Relaxed structures from a DFT study of interstitial Cu at the 90° Shockley partial in Ge (Fd-3m)

They can include metastable forms and reference structures, such as a clean host or a free molecule. Learned potentials proposed many of the starting structures, and made any amorphous part.

The defect in the dipole's cell (CuGe576), relaxed in r2SCAN:
577
Lattice="19.6782 -19.7375 0.0104 21.9969 19.7375 -0.0297 0 0 16.0607" pbc="T T T"
Ge 20.506 -16.856 0.013
Ge 22.788 -16.018 0.012
Ge 15.736 -13.57 0.009
Ge 22.696 -13.558 0.008
Ge 18.052 -12.744 0.011
Ge 24.976 -12.691 0.005
Ge 11.026 -10.273 0.014
Ge 18.016 -10.278 0.008
Ge 24.949 -10.247 0.002
Ge 20.335 -9.462 0.006
Ge 20.358 -7.003 0.008
Ge 27.271 -6.984 -0.006
Ge 15.734 -6.155 0.001
Ge 22.674 -6.184 0.004
Ge 29.579 -6.181 0.013
Ge 8.615 -6.146 0.007
Ge 15.833 -3.687 0.002
Ge 22.767 -3.734 0.008
Ge 29.616 -3.734 0.027
Ge 3.833 -2.879 0.019
Ge 18.202 -2.881 0.002
Ge 25.061 -2.881 0.003
Ge 18.511 -0.428 0.009
Ge 1.134 0.413 0.029
Ge 20.842 0.406 -0.01
Ge 35.527 2.815 -0.003
Ge 7.675 2.918 -0.006
Ge 21.156 2.86 0.001
Ge 14.358 3.017 0.016
Ge 23.506 3.685 0
Ge 30.622 3.664 0.043
Ge 37.828 3.7 -0.009
Ge 16.662 3.759 0.003
Ge 30.693 6.149 0.015
Ge 16.725 6.197 0.006
Ge 23.617 6.15 -0.002
Ge 19.032 6.998 -0.002
Ge 25.958 6.964 -0.004
Ge 33.029 6.972 -0.014
Ge 19.053 9.448 0
Ge 25.989 9.436 -0.005
Ge 12.161 9.459 -0.015
Ge 14.462 10.255 0.021
Ge 21.357 10.274 -0.008
Ge 28.32 10.257 0.007
Ge 21.32 12.734 -0.011
Ge 28.293 12.736 -0.006
Ge 16.727 13.501 -0.018
Ge 23.625 13.559 -0.013
Ge 23.527 16.022 -0.015
Ge 18.9 16.832 -0.018
Ge 31.929 -2.966 0.146
Ge 3.498 -0.414 0.081
Ge 7.951 0.448 0.071
Ge 14.435 12.688 0.054
Ge 13.92 0.639 0.274
Ge 32.522 -0.624 0.686
Ge 11.602 0.649 1.305
Ge 34.826 -0.64 1.73
Ge 11.043 3.002 1.842
Ge 12.198 -6.084 1.942
Ge 12.233 -3.579 1.875
Ge 28.776 -0.439 1.883
Ge 24.251 0.371 1.938
Ge 8.719 7.07 1.937
Ge 17.048 -16.856 2.018
Ge 19.342 -16.018 2.022
Ge 19.235 -13.559 2.016
Ge 26.126 -13.524 1.998
Ge 14.51 -12.795 2.016
Ge 21.538 -12.734 2.014
Ge 14.504 -10.298 2.008
Ge 21.501 -10.276 2.01
Ge 28.378 -10.244 1.981
Ge 16.84 -9.466 2.018
Ge 30.693 -9.489 2
Ge 9.841 -9.437 2.024
Ge 23.804 -9.441 2.011
Ge 30.684 -7.069 2.005
Ge 16.871 -6.987 2.022
Ge 23.83 -6.989 2.008
Ge 9.845 -6.928 2.012
Ge 19.212 -6.176 2.018
Ge 26.14 -6.166 2.001
Ge 5.036 -3.69 2.032
Ge 19.315 -3.709 2.026
Ge 26.219 -3.712 1.987
Ge 35.232 -3.029 2.009
Ge 21.655 -2.884 2.013
Ge 28.533 -2.901 2.03
Ge 7.358 -2.829 2.042
Ge 14.675 -2.819 1.988
Ge 21.906 -0.424 2.021
Ge 17.485 0.417 2.041
Ge 39.375 0.416 1.984
Ge 24.65 2.821 1.994
Ge 4.266 2.887 2.013
Ge 17.72 2.875 2.016
Ge 34.174 3.533 1.992
Ge 27.056 3.61 1.971
Ge 20.043 3.695 2.01
Ge 6.512 3.769 1.979
Ge 13.273 3.896 1.997
Ge 27.136 6.103 1.984
Ge 34.169 6.057 1.987
Ge 20.152 6.154 2.006
Ge 13.301 6.302 2.01
Ge 29.496 6.926 2.034
Ge 15.613 7.031 2.013
Ge 22.473 6.983 2.003
Ge 22.505 9.448 2.003
Ge 29.508 9.427 2.017
Ge 15.615 9.459 2.024
Ge 17.91 10.274 2.007
Ge 24.827 10.272 1.999
Ge 17.87 12.719 2.005
Ge 24.8 12.742 1.998
Ge 20.158 13.55 1.998
Ge 27.12 13.577 2.001
Ge 20.055 16.004 1.989
Ge 22.335 16.843 1.99
Ge 22.022 19.308 1.999
Ge 32.973 -6.274 2.098
Ge 15.172 -0.387 2.085
Ge 4.673 0.434 2.086
Ge 31.718 2.755 2.098
Ge 32.956 -3.848 2.157
Ge 7.086 -0.356 2.196
Ge 31.103 0.336 2.448
Ge 11.739 -0.358 3.607
Ge 35.775 0.353 3.827
Ge 11.13 -2.766 3.91
Ge 38.184 -0.439 3.936
Ge 27.668 0.381 3.896
Ge 9.889 3.855 3.862
Ge 9.874 6.279 3.921
Ge 20.515 -16.852 4.029
Ge 22.794 -16.012 4.03
Ge 15.73 -13.585 4.018
Ge 22.691 -13.559 4.022
Ge 18.05 -12.752 4.022
Ge 24.979 -12.728 4.016
Ge 11.008 -10.307 4.026
Ge 18.022 -10.284 4.02
Ge 24.939 -10.283 4.014
Ge 20.343 -9.462 4.018
Ge 27.232 -9.464 3.997
Ge 13.335 -9.432 4.007
Ge 20.376 -6.999 4.018
Ge 27.232 -7.035 4.007
Ge 13.349 -6.928 3.985
Ge 29.543 -6.302 4.009
Ge 22.695 -6.167 4.015
Ge 8.684 -6.058 4.03
Ge 15.709 -6.135 4.027
Ge 29.561 -3.895 4.014
Ge 36.34 -3.78 4.043
Ge 15.781 -3.653 4.037
Ge 22.8 -3.708 4.012
Ge 8.671 -3.536 4.023
Ge 3.804 -2.889 4.029
Ge 18.172 -2.87 4.034
Ge 25.124 -2.885 4.002
Ge 3.479 -0.424 4.035
Ge 25.339 -0.424 3.963
Ge 1.153 0.422 4.009
Ge 28.173 2.809 4.026
Ge 35.49 2.824 3.973
Ge 14.294 2.906 3.982
Ge 21.162 2.863 4.017
Ge 7.623 3.018 4.013
Ge 16.607 3.706 4.018
Ge 23.517 3.684 3.997
Ge 37.813 3.683 3.986
Ge 16.703 6.16 4.019
Ge 23.628 6.154 4.005
Ge 33.002 6.921 4.006
Ge 19.014 6.975 4.012
Ge 25.976 6.965 3.99
Ge 12.163 7.073 4.014
Ge 19.042 9.429 4.01
Ge 26.007 9.449 3.999
Ge 12.154 9.492 4.019
Ge 14.469 10.244 4.038
Ge 21.346 10.263 4.01
Ge 28.342 10.296 4.013
Ge 21.311 12.723 4.006
Ge 28.34 12.791 4.005
Ge 16.724 13.516 4.024
Ge 23.614 13.548 4.003
Ge 23.507 16.008 3.997
Ge 18.906 16.844 3.996
Ge 18.471 -0.414 4.101
Ge 14.031 0.444 4.065
Ge 20.831 0.41 4.053
Ge 30.62 3.568 4.139
Ge 30.649 6.075 4.074
Ge 14.45 12.667 4.07
Ge 31.794 -3.003 4.18
Ge 8.051 0.629 4.299
Ge 31.253 -0.651 4.748
Ge 10.36 0.64 5.342
Ge 28.916 -0.642 5.725
Ge 34.9 -0.455 5.947
Ge 39.358 0.407 5.94
Ge 10.923 2.982 5.871
Ge 17.02 -16.866 6.03
Ge 19.323 -16.031 6.034
Ge 19.225 -13.569 6.033
Ge 26.125 -13.509 6.038
Ge 14.554 -12.746 6.025
Ge 21.53 -12.744 6.031
Ge 14.527 -10.266 6.012
Ge 21.493 -10.285 6.029
Ge 28.386 -10.255 6
Ge 16.859 -9.45 6.024
Ge 23.796 -9.457 6.021
Ge 30.686 -9.459 6.036
Ge 9.839 -9.448 6.035
Ge 16.89 -6.98 6.022
Ge 23.817 -7.008 6.024
Ge 30.679 -7.037 6.041
Ge 9.844 -6.942 6.033
Ge 19.231 -6.17 6.024
Ge 26.122 -6.202 6.016
Ge 12.19 -6.095 6.009
Ge 26.181 -3.764 6.017
Ge 5.018 -3.711 6.027
Ge 19.341 -3.707 6.025
Ge 12.218 -3.591 5.985
Ge 28.485 -3.019 6.001
Ge 21.688 -2.878 6.022
Ge 35.172 -2.926 6.023
Ge 7.32 -2.824 6.018
Ge 21.984 -0.424 6.032
Ge 24.326 0.412 6.009
Ge 4.273 2.9 6.026
Ge 17.703 2.869 6.031
Ge 24.639 2.867 6.019
Ge 13.233 3.743 5.997
Ge 20.037 3.69 6.021
Ge 27.013 3.677 6.011
Ge 34.317 3.659 6.021
Ge 6.523 3.792 6.042
Ge 27.115 6.149 6.015
Ge 34.232 6.136 6.01
Ge 13.269 6.189 6.006
Ge 20.148 6.153 6.02
Ge 8.734 7.049 5.956
Ge 15.578 6.986 6.027
Ge 22.475 6.974 6.013
Ge 29.469 6.957 6.048
Ge 15.598 9.425 6.041
Ge 22.505 9.439 6.015
Ge 29.5 9.447 6.027
Ge 17.901 10.24 6.019
Ge 24.827 10.257 6.009
Ge 17.874 12.683 6.015
Ge 24.794 12.727 6.007
Ge 20.154 13.55 6.012
Ge 27.111 13.559 6.01
Ge 20.062 16.01 6.007
Ge 22.344 16.847 6.006
Ge 22.044 19.317 5.981
Ge 32.981 -6.27 6.085
Ge 32.953 -3.848 6.134
Ge 14.627 -2.818 6.07
Ge 6.805 -0.385 6.127
Ge 4.504 0.431 6.066
Ge 17.301 0.426 6.106
Ge 31.994 2.793 6.137
Ge 14.88 -0.349 6.208
Ge 32.627 0.381 6.45
Ge 10.226 -0.391 7.619
Ge 27.947 0.34 7.836
Ge 10.85 -2.804 7.915
Ge 36.046 0.373 7.923
Ge 9.891 3.843 7.912
Ge 20.509 -16.856 8.042
Ge 22.79 -16.018 8.042
Ge 15.736 -13.568 8.04
Ge 22.698 -13.558 8.038
Ge 18.054 -12.739 8.042
Ge 24.977 -12.692 8.036
Ge 11.009 -10.301 8.044
Ge 18.022 -10.27 8.038
Ge 24.95 -10.247 8.033
Ge 13.345 -9.458 8.022
Ge 20.344 -9.451 8.037
Ge 27.251 -9.429 8.008
Ge 13.377 -6.969 8
Ge 20.375 -6.987 8.038
Ge 27.271 -6.987 8.025
Ge 15.731 -6.162 8.032
Ge 22.7 -6.163 8.034
Ge 29.579 -6.185 8.044
Ge 8.614 -6.147 8.038
Ge 36.326 -3.799 8.006
Ge 8.528 -3.67 8.027
Ge 15.832 -3.692 8.033
Ge 22.806 -3.699 8.037
Ge 3.833 -2.878 8.049
Ge 18.205 -2.882 8.033
Ge 25.14 -2.878 8.027
Ge 18.521 -0.428 8.04
Ge 25.519 -0.431 7.963
Ge 38.35 -0.438 7.983
Ge 20.861 0.409 8.022
Ge 28.211 2.808 7.981
Ge 35.528 2.813 8.03
Ge 7.674 2.918 8.024
Ge 21.157 2.864 8.032
Ge 14.356 3.018 8.046
Ge 23.506 3.691 8.029
Ge 37.83 3.702 8.023
Ge 16.659 3.762 8.034
Ge 30.652 6.085 8.041
Ge 16.724 6.199 8.036
Ge 23.616 6.155 8.028
Ge 9.866 6.265 7.966
Ge 33.001 6.93 8.017
Ge 12.166 7.038 8.009
Ge 19.032 7 8.028
Ge 25.958 6.967 8.026
Ge 19.053 9.448 8.03
Ge 25.987 9.438 8.025
Ge 12.16 9.46 8.016
Ge 14.463 10.248 8.049
Ge 21.357 10.274 8.022
Ge 28.32 10.255 8.037
Ge 21.32 12.734 8.019
Ge 28.292 12.735 8.024
Ge 16.725 13.502 8.012
Ge 23.625 13.558 8.016
Ge 23.528 16.021 8.015
Ge 18.9 16.83 8.011
Ge 29.613 -3.737 8.054
Ge 3.5 -0.414 8.11
Ge 1.137 0.414 8.058
Ge 7.95 0.448 8.1
Ge 30.625 3.582 8.067
Ge 14.437 12.679 8.08
Ge 31.929 -2.984 8.177
Ge 13.911 0.642 8.305
Ge 32.503 -0.644 8.712
Ge 11.596 0.65 9.336
Ge 34.806 -0.637 9.758
Ge 12.231 -3.58 9.903
Ge 11.041 3.004 9.873
Ge 17.053 -16.856 10.047
Ge 19.238 -13.557 10.045
Ge 26.126 -13.524 10.029
Ge 14.506 -12.798 10.046
Ge 21.54 -12.732 10.043
Ge 14.503 -10.301 10.039
Ge 21.505 -10.272 10.041
Ge 28.377 -10.244 10.014
Ge 16.841 -9.465 10.048
Ge 30.691 -9.489 10.032
Ge 23.808 -9.437 10.042
Ge 30.682 -7.069 10.039
Ge 23.837 -6.983 10.042
Ge 9.844 -6.93 10.04
Ge 19.22 -6.171 10.047
Ge 26.147 -6.164 10.035
Ge 12.197 -6.086 9.972
Ge 26.24 -3.708 10.041
Ge 35.228 -3.028 10.037
Ge 21.678 -2.877 10.043
Ge 14.673 -2.82 10.016
Ge 21.97 -0.421 10.027
Ge 28.808 -0.44 9.982
Ge 24.35 0.398 9.986
Ge 39.382 0.417 10.009
Ge 4.267 2.887 10.043
Ge 17.719 2.877 10.044
Ge 24.663 2.854 10.028
Ge 34.175 3.525 10.026
Ge 27.058 3.641 10.016
Ge 20.042 3.697 10.04
Ge 6.512 3.769 10.009
Ge 13.272 3.897 10.028
Ge 34.163 6.048 10.021
Ge 27.133 6.123 10.024
Ge 20.152 6.156 10.037
Ge 13.301 6.303 10.041
Ge 15.612 7.032 10.045
Ge 22.474 6.983 10.036
Ge 8.718 7.071 9.969
Ge 22.505 9.448 10.034
Ge 29.51 9.421 10.043
Ge 17.91 10.273 10.036
Ge 24.826 10.273 10.03
Ge 17.87 12.718 10.033
Ge 24.799 12.742 10.028
Ge 20.159 13.549 10.028
Ge 27.119 13.578 10.03
Ge 20.057 16.002 10.018
Ge 22.337 16.843 10.019
Ge 22.027 19.308 10.027
Ge 19.346 -16.016 10.05
Ge 9.84 -9.441 10.053
Ge 16.875 -6.985 10.051
Ge 32.976 -6.291 10.124
Ge 5.036 -3.69 10.062
Ge 19.328 -3.703 10.053
Ge 28.554 -2.904 10.074
Ge 7.357 -2.828 10.072
Ge 15.167 -0.387 10.109
Ge 4.674 0.434 10.117
Ge 17.479 0.419 10.064
Ge 31.714 2.76 10.142
Ge 29.496 6.916 10.068
Ge 15.615 9.459 10.055
Ge 32.963 -3.872 10.178
Ge 7.087 -0.356 10.226
Ge 31.114 0.351 10.426
Ge 11.737 -0.357 11.636
Ge 35.787 0.351 11.85
Ge 11.129 -2.766 11.938
Ge 9.888 3.856 11.894
Ge 15.732 -13.585 12.047
Ge 24.98 -12.726 12.046
Ge 18.024 -10.283 12.049
Ge 24.941 -10.28 12.046
Ge 20.344 -9.46 12.048
Ge 27.233 -9.459 12.029
Ge 13.335 -9.431 12.037
Ge 20.378 -6.997 12.049
Ge 27.234 -7.029 12.045
Ge 13.35 -6.927 12.014
Ge 29.544 -6.294 12.044
Ge 22.697 -6.164 12.048
Ge 22.805 -3.706 12.049
Ge 25.129 -2.881 12.047
Ge 25.351 -0.422 12.049
Ge 38.193 -0.439 11.958
Ge 1.155 0.422 12.038
Ge 27.674 0.389 11.971
Ge 35.498 2.821 12.004
Ge 14.294 2.906 12.011
Ge 21.165 2.862 12.044
Ge 7.622 3.018 12.044
Ge 16.607 3.707 12.048
Ge 23.519 3.681 12.041
Ge 37.818 3.683 12.013
Ge 23.63 6.153 12.039
Ge 9.874 6.279 11.953
Ge 33.002 6.922 12.04
Ge 19.014 6.975 12.042
Ge 25.975 6.972 12.032
Ge 12.163 7.073 12.045
Ge 19.042 9.429 12.04
Ge 26.006 9.454 12.032
Ge 21.346 10.262 12.041
Ge 28.343 10.295 12.039
Ge 21.311 12.723 12.037
Ge 28.34 12.791 12.032
Ge 23.614 13.548 12.034
Ge 23.507 16.008 12.027
Ge 18.908 16.843 12.024
Ge 20.516 -16.852 12.059
Ge 22.795 -16.011 12.06
Ge 22.692 -13.558 12.052
Ge 18.051 -12.751 12.05
Ge 11.009 -10.306 12.056
Ge 8.684 -6.057 12.059
Ge 15.71 -6.134 12.055
Ge 29.572 -3.885 12.067
Ge 36.343 -3.783 12.068
Ge 15.782 -3.652 12.062
Ge 8.671 -3.536 12.052
Ge 3.804 -2.89 12.06
Ge 18.174 -2.868 12.057
Ge 3.48 -0.424 12.065
Ge 18.48 -0.413 12.11
Ge 14.031 0.444 12.091
Ge 20.845 0.408 12.056
Ge 28.169 2.818 12.064
Ge 30.65 6.076 12.112
Ge 16.702 6.161 12.05
Ge 12.155 9.492 12.051
Ge 14.47 10.244 12.071
Ge 14.451 12.666 12.104
Ge 16.726 13.514 12.05
Ge 31.818 -3.015 12.191
Ge 30.618 3.57 12.184
Ge 8.051 0.629 12.33
Ge 31.249 -0.672 12.702
Ge 10.36 0.639 13.373
Ge 28.95 -0.61 13.777
Ge 10.924 2.981 13.901
Ge 14.53 -10.263 14.042
Ge 28.386 -10.254 14.031
Ge 12.192 -6.092 14.038
Ge 12.22 -3.589 14.013
Ge 7.321 -2.824 14.049
Ge 34.922 -0.469 13.963
Ge 21.951 -0.427 14.048
Ge 39.36 0.407 13.969
Ge 13.234 3.742 14.028
Ge 34.324 3.667 14.046
Ge 34.24 6.146 14.042
Ge 13.27 6.188 14.036
Ge 20.149 6.151 14.05
Ge 8.734 7.05 13.987
Ge 22.475 6.973 14.046
Ge 22.505 9.438 14.046
Ge 17.901 10.24 14.049
Ge 24.827 10.259 14.042
Ge 17.874 12.683 14.045
Ge 24.794 12.728 14.038
Ge 20.154 13.55 14.042
Ge 27.112 13.558 14.04
Ge 20.062 16.011 14.038
Ge 22.345 16.848 14.036
Ge 22.045 19.317 14.01
Ge 17.021 -16.866 14.059
Ge 19.324 -16.03 14.063
Ge 19.225 -13.568 14.062
Ge 26.125 -13.509 14.068
Ge 14.559 -12.742 14.054
Ge 21.53 -12.743 14.061
Ge 21.493 -10.283 14.06
Ge 23.797 -9.453 14.052
Ge 30.687 -9.458 14.066
Ge 9.84 -9.444 14.065
Ge 16.86 -9.449 14.054
Ge 16.888 -6.98 14.051
Ge 23.819 -7.002 14.058
Ge 30.681 -7.036 14.073
Ge 9.845 -6.939 14.062
Ge 32.982 -6.263 14.117
Ge 19.226 -6.172 14.053
Ge 26.124 -6.183 14.051
Ge 5.018 -3.712 14.057
Ge 19.332 -3.71 14.051
Ge 26.177 -3.741 14.076
Ge 28.489 -2.986 14.051
Ge 21.672 -2.882 14.053
Ge 35.183 -2.933 14.051
Ge 14.63 -2.817 14.097
Ge 4.504 0.431 14.097
Ge 17.31 0.424 14.125
Ge 24.277 0.382 14.081
Ge 24.632 2.837 14.057
Ge 4.272 2.9 14.057
Ge 17.706 2.868 14.058
Ge 20.039 3.687 14.05
Ge 27.003 3.667 14.052
Ge 6.523 3.793 14.073
Ge 27.118 6.142 14.051
Ge 15.578 6.986 14.059
Ge 29.472 6.967 14.084
Ge 15.597 9.427 14.075
Ge 29.499 9.452 14.054
Ge 32.958 -3.841 14.166
Ge 6.805 -0.385 14.158
Ge 14.886 -0.348 14.232
Ge 32 2.808 14.184
Ge 32.65 0.376 14.433
Ge 10.228 -0.391 15.65
Ge 29.83 0.72 15.771
Ge 10.853 -2.804 15.946
Ge 36.049 0.375 15.946
Ge 9.892 3.842 15.942
Ge 27.251 -9.427 16.038
Ge 13.384 -6.957 16.03
Ge 36.329 -3.803 16.038
Ge 25.437 -0.471 16.038
Ge 38.351 -0.435 16.012
Cu 27.577 0.332 15.99
Ge 28.235 2.794 15.996
Ge 9.867 6.265 15.996
Ge 12.167 7.037 16.039
Ge 13.357 -9.44 16.052
Ge 8.53 -3.669 16.058
